Hexagonal Cs3ClBr2 from first principles

The formula and the starting structure were drawn at random, so another structure may well be more stable.

Structure relaxed by PBE in the program GPAW. Also run on that structure: G0W0@PBE (VASP). Relaxed separately: the machine-learned potential PET-MAD-S 1.6 and r2SCAN (GPAW).

Computing times, on virtual CPUs of a shared server
Method | k-points | One run
PBE (GPAW) | 6×6×2 | 1.8 min on 2 CPUs
r2SCAN (GPAW) | 6×6×2 | 5.2 min on 2 CPUs
HSE03 (VASP) | 3×3×1 | not given
G0W0@PBE (VASP) | 3×3×1 | not given
PET-MAD-S 1.6 | n/a | under 1 s on 1 CPU
One run is the wall time to compute the 6-atom cell from scratch, at fixed geometry with those k-points, plus any analysis of its bands, orbitals and charges, which differs between methods.

The G0W0@PBE gap is rough, as its k-mesh is coarse. The formation energy's elemental references include the Br2 molecule.

data_Cs3ClBr2
_symmetry_space_group_name_H-M 'P-6m2'
_symmetry_Int_Tables_number 187
_cell_length_a 4.998
_cell_length_b 4.998
_cell_length_c 13.374
_cell_angle_alpha 90
_cell_angle_beta 90
_cell_angle_gamma 120
loop_
_atom_site_label
_atom_site_fract_x
_atom_site_fract_y
_atom_site_fract_z
Cl1 0 0 0
Br1 0.3333 0.6667 0.3285
Cs1 0.6667 0.3333 0.1583
Cs2 0.6667 0.3333 0.5

Property | PBE | G0W0@PBE | PET-MAD-S 1.6 | r2SCAN
Band gap (eV) | 4.34 | 6.82 | n/a | 4.98
Formation energy (eV/atom) | −1.901 | n/a | −2.148 | n/a
Volume per atom (Å³) | 48.22 | n/a | 46.39 | 46.62
Bulk modulus (GPa) | 11 | n/a | 12 | n/a
Harmonic-mean electron mass (m_e) | 0.406 | n/a | n/a | 0.410
Shear modulus (GPa) | 5 | n/a | 5 | n/a

In PBE the gap is direct; the valence edge is mainly Br p; the conduction edge is mainly Cs s and Br s. Local-orbital LDA in the program SIESTA disagrees on the volume per atom, giving 41.12 Å³. PBEsol+D3(BJ) in the program VASP disagrees on the volume per atom, giving 41.92 Å³.

At 0 K, PBE finds no imaginary vibration at the zone centre.